Relaxed surfaces of EuNi2Si2 (I4/mmm)

Miller indices refer to the conventional cell with roughly a = 4.0 Å, c = 9.7 Å. A slab's termination, or an adsorbate's site, needn't be the most stable one. Unless it was free, the lattice is the bulk crystal's, which may come from another functional.

A (001) slab (4 Eu, 8 Ni and 8 Si atoms), relaxed in RPBE with the first 12 atoms held:
20
Lattice="5.7551 0 0 0 5.741 0 0 0 23.9824" pbc="T T F"
Eu 0 0 6.539
Eu 2.878 2.871 6.54
Si 2.878 0 7.746
Si 0 2.871 7.746
Ni 1.439 1.435 8.932
Ni 4.316 1.435 8.932
Ni 1.439 4.306 8.932
Ni 4.316 4.306 8.932
Si 0 0 10.099
Si 2.878 2.871 10.099
Eu 2.878 0 11.383
Eu 0 2.871 11.383
Si 0 0 12.705
Si 2.878 2.871 12.705
Ni 1.439 1.435 13.854
Ni 4.316 1.435 13.854
Ni 1.439 4.306 13.854
Ni 4.316 4.306 13.854
Si 2.878 0 14.844
Si 0 2.871 14.844

A (001) slab (4 Eu, 8 Ni and 8 Si atoms), relaxed in RPBE with the first 12 atoms held:
20
Lattice="5.7551 0 0 0 5.741 0 0 0 23.9824" pbc="T T F"
Si 2.878 0 6.661
Si 0 2.871 6.661
Ni 1.439 1.435 7.651
Ni 4.316 1.435 7.651
Ni 1.439 4.306 7.651
Ni 4.316 4.306 7.651
Si 0 0 8.815
Si 2.878 2.871 8.815
Eu 2.878 0 10.099
Eu 0 2.871 10.099
Si 0 0 11.383
Si 2.878 2.871 11.383
Ni 1.439 1.435 12.551
Ni 4.316 1.435 12.551
Ni 1.439 4.306 12.551
Ni 4.316 4.306 12.551
Si 2.878 0 13.736
Si 0 2.871 13.736
Eu 0 0 14.943
Eu 2.878 2.871 14.943

A (001) slab with C added as an adsorbate (1 C, 4 Eu, 8 Ni and 8 Si atoms, net moment 0.2 μB), relaxed in RPBE with the first 12 atoms held:
21
Lattice="0 5.741 0 -5.7551 0 0 0 0 23.9824" pbc="T T F"
Si -2.878 0 6.661
Si 0 2.871 6.661
Ni -4.316 1.435 7.651
Ni -1.439 1.435 7.651
Ni -4.316 4.306 7.651
Ni -1.439 4.306 7.651
Si 0 0 8.815
Si -2.878 2.871 8.815
Eu -2.878 0 10.099
Eu 0 2.871 10.099
Si 0 0 11.383
Si -2.878 2.871 11.383
Ni -4.338 1.456 12.531
Ni -1.416 1.457 12.53
Ni -4.338 4.284 12.531
Ni -1.416 4.283 12.53
Si -2.878 0 13.674
Si -5.754 2.87 13.75
Eu -2.875 2.872 15.111
Eu -0.003 5.74 15.116
C -2.863 5.733 15.479

A (001) slab with O added as an adsorbate (4 Eu, 8 Ni, 1 O and 8 Si atoms), relaxed in RPBE with the first 12 atoms held:
21
Lattice="0 5.741 0 -5.7551 0 0 0 0 23.9824" pbc="T T F"
Si -2.878 0 6.661
Si 0 2.871 6.661
Ni -4.316 1.435 7.651
Ni -1.439 1.435 7.651
Ni -4.316 4.306 7.651
Ni -1.439 4.306 7.651
Si 0 0 8.815
Si -2.878 2.871 8.815
Eu -2.878 0 10.099
Eu 0 2.871 10.099
Si 0 0 11.383
Si -2.878 2.871 11.383
Ni -4.33 1.449 12.57
Ni -1.424 1.45 12.567
Ni -4.33 4.292 12.57
Ni -1.424 4.291 12.567
Si -2.877 0 13.671
Si -5.754 2.871 13.827
Eu -0.013 0 15.003
Eu -2.872 2.871 15.003
O -2.874 0 15.39
